Relaxed structures from a DFT study of SiH3SiHSiH3 adsorbed on Si-terminated tetragonal MoSi2(112) precovered with 16.9 Si per nm²

They can include metastable forms and reference structures, such as a clean host or a free molecule. Learned potentials proposed many of the starting structures, and made any amorphous part.

A slab (H7Mo24Si84), relaxed in rev-vdW-DF2 with the first 48 atoms held:
115
Lattice="12.8556 0 0 -3.222 9.6417 0 0 0 30" pbc="T T F"
Si 3.178 3.18 6
Si 9.606 3.18 6
Si -0.039 6.394 6
Si 6.389 6.394 6
Si 3.172 9.608 6
Si 9.6 9.608 6
Si 5.609 2.397 6.673
Si 12.036 2.397 6.673
Si 2.392 5.611 6.673
Si 8.82 5.611 6.673
Si -0.825 8.825 6.673
Si 5.603 8.825 6.673
Mo 1.581 1.583 7.321
Mo 8.009 1.583 7.321
Mo 4.793 4.797 7.321
Mo 11.22 4.797 7.321
Mo 1.576 8.011 7.321
Mo 8.004 8.011 7.321
Si 3.982 0.769 7.968
Si 10.41 0.769 7.968
Si 0.765 3.983 7.968
Si 7.193 3.983 7.968
Si 3.977 7.197 7.968
Si 10.404 7.197 7.968
Si 3.196 3.199 8.641
Si 9.624 3.199 8.641
Si -0.02 6.413 8.641
Si 6.407 6.413 8.641
Si 3.191 9.627 8.641
Si 9.619 9.627 8.641
Mo 5.597 2.385 9.289
Mo 12.024 2.385 9.289
Mo 2.38 5.599 9.289
Mo 8.808 5.599 9.289
Mo -0.836 8.813 9.289
Mo 5.591 8.813 9.289
Si 1.57 1.571 9.937
Si 7.997 1.571 9.937
Si 4.781 4.785 9.937
Si 11.209 4.785 9.937
Si 1.564 7.999 9.937
Si 7.992 7.999 9.937
Si 4 0.787 10.609
Si 10.428 0.787 10.609
Si 0.784 4.001 10.609
Si 7.212 4.001 10.609
Si 3.995 7.215 10.609
Si 10.423 7.215 10.609
Mo 3.194 3.197 11.324
Mo 9.601 3.177 11.291
Mo -0.005 6.382 11.318
Mo 6.41 6.422 11.315
Mo 3.162 9.617 11.286
Mo 9.62 9.636 11.275
Si 5.579 2.402 11.884
Si 12.007 2.41 11.894
Si 2.383 5.602 11.888
Si -0.809 8.785 11.896
Si 5.586 8.814 11.922
Si 8.84 5.578 11.982
Si 1.602 1.585 12.488
Si 1.632 7.972 12.539
Si 8.009 8.079 12.47
Si 7.992 1.59 12.599
Si 4.807 4.835 12.593
Si 11.157 4.787 12.725
Mo 10.384 0.841 13.227
Mo 7.128 3.964 13.214
Mo 4.012 7.229 13.229
Mo -2.353 7.262 13.202
Mo 4.046 0.725 13.305
Mo 0.82 3.937 13.322
Si 6.779 6.383 13.816
Si 3.18 9.518 13.792
Si 9.452 9.561 13.81
Si 3.176 3.105 13.899
Si 9.455 3.184 13.858
Si 0.035 6.431 13.875
Si 2.714 5.417 14.501
Si -1.179 9.26 14.478
Si 6.017 2.085 14.576
Si 11.624 2.933 14.585
Si 5.444 9.354 14.688
Si 8.726 7.347 15.018
Si 1.123 1.988 15.155
Si 1.063 8.389 15.158
Si 6.06 4.628 15.47
Si 11.075 0.037 15.618
Si 5.377 6.91 15.641
Si -1.701 6.45 15.654
Si 0.363 4.869 15.833
Si 3.433 1.507 15.872
Si 8.224 3.854 15.909
Si 3.146 7.576 16.003
Si 3.912 3.871 16.187
Si -0.91 8.48 16.681
Si 6.977 2.029 16.793
Si 11.642 3.447 16.938
Si 4.483 9.448 16.894
Si -0.306 1.253 16.989
Si 2.356 5.516 17.018
Si 9.837 5.101 17.1
Si 6.59 8.312 17.099
Si 8.87 7.336 17.454
H 5.387 5.738 18.325
Si -2.54 9.114 18.353
H 2.83 2.165 18.831
Si 6.039 2.607 18.881
H 4.083 0.084 19.096
Si 5.961 4.899 19.425
Si 4.026 1.529 19.469
H 7.336 5.406 19.725
H 7.043 2.028 19.848
H 5.102 5.083 20.635
H 3.885 1.646 20.954

A slab (H7Mo24Si84), relaxed in rev-vdW-DF2 with the first 48 atoms held:
115
Lattice="12.8556 0 0 -3.222 9.6417 0 0 0 30" pbc="T T F"
Si 3.178 3.18 6
Si 9.606 3.18 6
Si -0.039 6.394 6
Si 6.389 6.394 6
Si 3.172 9.608 6
Si 9.6 9.608 6
Si 5.609 2.397 6.673
Si 12.036 2.397 6.673
Si 2.392 5.611 6.673
Si 8.82 5.611 6.673
Si -0.825 8.825 6.673
Si 5.603 8.825 6.673
Mo 1.581 1.583 7.321
Mo 8.009 1.583 7.321
Mo 4.793 4.797 7.321
Mo 11.22 4.797 7.321
Mo 1.576 8.011 7.321
Mo 8.004 8.011 7.321
Si 3.982 0.769 7.968
Si 10.41 0.769 7.968
Si 0.765 3.983 7.968
Si 7.193 3.983 7.968
Si 3.977 7.197 7.968
Si 10.404 7.197 7.968
Si 3.196 3.199 8.641
Si 9.624 3.199 8.641
Si -0.02 6.413 8.641
Si 6.407 6.413 8.641
Si 3.191 9.627 8.641
Si 9.619 9.627 8.641
Mo 5.597 2.385 9.289
Mo 12.024 2.385 9.289
Mo 2.38 5.599 9.289
Mo 8.808 5.599 9.289
Mo -0.836 8.813 9.289
Mo 5.591 8.813 9.289
Si 1.57 1.571 9.937
Si 7.997 1.571 9.937
Si 4.781 4.785 9.937
Si 11.209 4.785 9.937
Si 1.564 7.999 9.937
Si 7.992 7.999 9.937
Si 4 0.787 10.609
Si 10.428 0.787 10.609
Si 0.784 4.001 10.609
Si 7.212 4.001 10.609
Si 3.995 7.215 10.609
Si 10.423 7.215 10.609
Mo 3.194 3.197 11.324
Mo 9.601 3.178 11.291
Mo -0.005 6.382 11.318
Mo 6.41 6.422 11.315
Mo 3.162 9.617 11.286
Mo 9.62 9.636 11.275
Si 5.579 2.402 11.884
Si 12.007 2.41 11.894
Si 2.383 5.602 11.888
Si -0.809 8.785 11.896
Si 5.586 8.814 11.922
Si 8.84 5.578 11.982
Si 1.602 1.585 12.488
Si 1.632 7.972 12.539
Si 8.009 8.079 12.47
Si 7.992 1.59 12.599
Si 4.806 4.836 12.594
Si 11.157 4.787 12.726
Mo 10.385 0.841 13.227
Mo 7.127 3.964 13.214
Mo 4.012 7.229 13.229
Mo -2.353 7.262 13.201
Mo 4.046 0.726 13.305
Mo 0.82 3.938 13.322
Si 6.78 6.383 13.816
Si 3.18 9.519 13.792
Si 9.452 9.561 13.81
Si 3.176 3.106 13.899
Si 9.454 3.183 13.858
Si 0.035 6.431 13.875
Si 2.714 5.417 14.501
Si -1.179 9.26 14.478
Si 6.017 2.085 14.576
Si 11.623 2.934 14.585
Si 5.444 9.354 14.687
Si 8.727 7.347 15.017
Si 1.123 1.988 15.155
Si 1.062 8.389 15.158
Si 6.06 4.629 15.47
Si 11.076 0.038 15.617
Si 5.377 6.911 15.641
Si -1.701 6.45 15.654
Si 0.363 4.869 15.833
Si 3.433 1.507 15.872
Si 8.223 3.853 15.91
Si 3.146 7.577 16.002
Si 3.912 3.872 16.187
Si -0.911 8.481 16.682
Si 6.974 2.029 16.793
Si 11.642 3.448 16.938
Si 4.483 9.449 16.893
Si -0.307 1.254 16.989
Si 2.356 5.517 17.018
Si 9.837 5.102 17.1
Si 6.59 8.313 17.099
Si 8.87 7.336 17.453
H 5.377 5.741 18.343
Si -2.541 9.115 18.353
H 2.822 2.188 18.828
Si 6.035 2.609 18.881
H 4.061 0.102 19.116
Si 5.978 4.901 19.428
Si 4.013 1.551 19.474
H 7.36 5.405 19.694
H 7.033 2.021 19.849
H 5.15 5.085 20.66
H 3.871 1.684 20.957

A slab (H7Mo24Si84), relaxed in rev-vdW-DF2 with the first 48 atoms held:
115
Lattice="12.8556 0 0 -3.222 9.6417 0 0 0 30" pbc="T T F"
Si 3.178 3.18 6
Si 9.606 3.18 6
Si -0.039 6.394 6
Si 6.389 6.394 6
Si 3.172 9.608 6
Si 9.6 9.608 6
Si 5.609 2.397 6.673
Si 12.036 2.397 6.673
Si 2.392 5.611 6.673
Si 8.82 5.611 6.673
Si -0.825 8.825 6.673
Si 5.603 8.825 6.673
Mo 1.581 1.583 7.321
Mo 8.009 1.583 7.321
Mo 4.793 4.797 7.321
Mo 11.22 4.797 7.321
Mo 1.576 8.011 7.321
Mo 8.004 8.011 7.321
Si 3.982 0.769 7.968
Si 10.41 0.769 7.968
Si 0.765 3.983 7.968
Si 7.193 3.983 7.968
Si 3.977 7.197 7.968
Si 10.404 7.197 7.968
Si 3.196 3.199 8.641
Si 9.624 3.199 8.641
Si -0.02 6.413 8.641
Si 6.407 6.413 8.641
Si 3.191 9.627 8.641
Si 9.619 9.627 8.641
Mo 5.597 2.385 9.289
Mo 12.024 2.385 9.289
Mo 2.38 5.599 9.289
Mo 8.808 5.599 9.289
Mo -0.836 8.813 9.289
Mo 5.591 8.813 9.289
Si 1.57 1.571 9.937
Si 7.997 1.571 9.937
Si 4.781 4.785 9.937
Si 11.209 4.785 9.937
Si 1.564 7.999 9.937
Si 7.992 7.999 9.937
Si 4 0.787 10.609
Si 10.428 0.787 10.609
Si 0.784 4.001 10.609
Si 7.212 4.001 10.609
Si 3.995 7.215 10.609
Si 10.423 7.215 10.609
Mo 3.194 3.196 11.325
Mo 9.602 3.176 11.291
Mo -0.005 6.381 11.318
Mo 6.41 6.423 11.316
Mo 3.162 9.617 11.285
Mo 9.62 9.637 11.275
Si 5.579 2.403 11.881
Si 12.007 2.41 11.895
Si 2.383 5.602 11.887
Si -0.809 8.784 11.896
Si 5.586 8.814 11.923
Si 8.841 5.579 11.982
Si 1.601 1.585 12.489
Si 1.633 7.971 12.537
Si 8.01 8.079 12.471
Si 7.992 1.59 12.6
Si 4.807 4.836 12.594
Si 11.158 4.787 12.726
Mo 10.385 0.838 13.232
Mo 7.129 3.967 13.206
Mo 4.011 7.229 13.226
Mo -2.353 7.262 13.205
Mo 4.048 0.725 13.306
Mo 0.821 3.937 13.324
Si 6.782 6.384 13.818
Si 3.181 9.517 13.791
Si 9.453 9.561 13.812
Si 3.176 3.103 13.899
Si 9.458 3.183 13.855
Si 0.037 6.428 13.876
Si 2.718 5.413 14.499
Si -1.177 9.258 14.479
Si 6.017 2.088 14.557
Si 11.625 2.933 14.587
Si 5.442 9.347 14.693
Si 8.728 7.346 15.026
Si 1.123 1.987 15.157
Si 1.067 8.385 15.154
Si 6.065 4.626 15.463
Si 11.074 0.028 15.624
Si 5.379 6.909 15.644
Si -1.693 6.454 15.661
Si 0.367 4.866 15.838
Si 3.432 1.503 15.878
Si 8.232 3.856 15.897
Si 3.147 7.571 16.001
Si 3.918 3.867 16.183
Si -0.902 8.489 16.685
Si 6.982 2.026 16.763
Si 11.645 3.446 16.942
Si 4.478 9.444 16.899
Si -0.307 1.249 16.992
Si 2.366 5.51 17.018
Si 9.842 5.1 17.099
Si 6.586 8.307 17.113
Si 8.875 7.33 17.466
Si -2.535 9.115 18.358
Si 6.101 2.732 18.821
H 5.808 4.208 18.797
H 2.966 2.017 18.955
H 4.421 0.066 19.165
Si 4.235 1.497 19.554
H 9.16 2.994 19.682
Si 7.933 2.352 20.252
H 8.176 0.88 20.35
H 4.133 1.586 21.044
H 7.693 2.897 21.622

A slab (H7Mo24Si84), relaxed in rev-vdW-DF2 with the first 48 atoms held:
115
Lattice="12.8556 0 0 -3.222 9.6417 0 0 0 30" pbc="T T F"
Si 3.178 3.18 6
Si 9.606 3.18 6
Si -0.039 6.394 6
Si 6.389 6.394 6
Si 3.172 9.608 6
Si 9.6 9.608 6
Si 5.609 2.397 6.673
Si 12.036 2.397 6.673
Si 2.392 5.611 6.673
Si 8.82 5.611 6.673
Si -0.825 8.825 6.673
Si 5.603 8.825 6.673
Mo 1.581 1.583 7.321
Mo 8.009 1.583 7.321
Mo 4.793 4.797 7.321
Mo 11.22 4.797 7.321
Mo 1.576 8.011 7.321
Mo 8.004 8.011 7.321
Si 3.982 0.769 7.968
Si 10.41 0.769 7.968
Si 0.765 3.983 7.968
Si 7.193 3.983 7.968
Si 3.977 7.197 7.968
Si 10.404 7.197 7.968
Si 3.196 3.199 8.641
Si 9.624 3.199 8.641
Si -0.02 6.413 8.641
Si 6.407 6.413 8.641
Si 3.191 9.627 8.641
Si 9.619 9.627 8.641
Mo 5.597 2.385 9.289
Mo 12.024 2.385 9.289
Mo 2.38 5.599 9.289
Mo 8.808 5.599 9.289
Mo -0.836 8.813 9.289
Mo 5.591 8.813 9.289
Si 1.57 1.571 9.937
Si 7.997 1.571 9.937
Si 4.781 4.785 9.937
Si 11.209 4.785 9.937
Si 1.564 7.999 9.937
Si 7.992 7.999 9.937
Si 4 0.787 10.609
Si 10.428 0.787 10.609
Si 0.784 4.001 10.609
Si 7.212 4.001 10.609
Si 3.995 7.215 10.609
Si 10.423 7.215 10.609
Mo 3.194 3.196 11.326
Mo 9.601 3.178 11.29
Mo -0.005 6.382 11.317
Mo 6.41 6.422 11.315
Mo 3.162 9.617 11.286
Mo 9.62 9.636 11.276
Si 5.578 2.403 11.883
Si 12.007 2.411 11.893
Si 2.382 5.602 11.888
Si -0.809 8.785 11.896
Si 5.587 8.814 11.921
Si 8.841 5.578 11.981
Si 1.602 1.585 12.488
Si 1.633 7.971 12.538
Si 8.01 8.079 12.471
Si 7.992 1.59 12.6
Si 4.806 4.835 12.594
Si 11.157 4.787 12.727
Mo 10.385 0.84 13.226
Mo 7.128 3.965 13.212
Mo 4.012 7.229 13.228
Mo -2.351 7.262 13.205
Mo 4.047 0.725 13.308
Mo 0.819 3.938 13.32
Si 6.783 6.383 13.816
Si 3.18 9.517 13.792
Si 9.454 9.562 13.813
Si 3.174 3.101 13.905
Si 9.455 3.182 13.857
Si 0.036 6.428 13.874
Si 2.716 5.412 14.498
Si -1.174 9.256 14.479
Si 6.016 2.086 14.569
Si 11.623 2.933 14.585
Si 5.446 9.344 14.678
Si 8.729 7.345 15.021
Si 1.118 1.988 15.149
Si 1.067 8.384 15.153
Si 6.057 4.623 15.467
Si 11.071 0.035 15.616
Si 5.38 6.906 15.641
Si -1.693 6.456 15.661
Si 0.364 4.867 15.834
Si 3.419 1.5 15.886
Si 8.228 3.863 15.904
Si 3.148 7.571 15.997
Si 3.911 3.861 16.193
Si -0.898 8.492 16.689
Si 6.996 2.027 16.775
Si 11.641 3.448 16.939
Si 4.488 9.444 16.881
Si -0.313 1.253 16.985
Si 2.359 5.513 17.014
Si 9.84 5.104 17.101
Si 6.591 8.309 17.1
Si 8.87 7.336 17.456
H 5.408 5.738 18.321
Si -2.543 9.118 18.35
Si 6.086 2.588 18.871
H 4.766 1.899 19.066
Si 5.928 4.87 19.426
H 7.291 5.365 19.796
H 9.032 2.163 19.922
H 7.677 0.179 20.275
Si 7.681 1.673 20.343
H 5.021 5.02 20.605
H 7.439 2.097 21.756
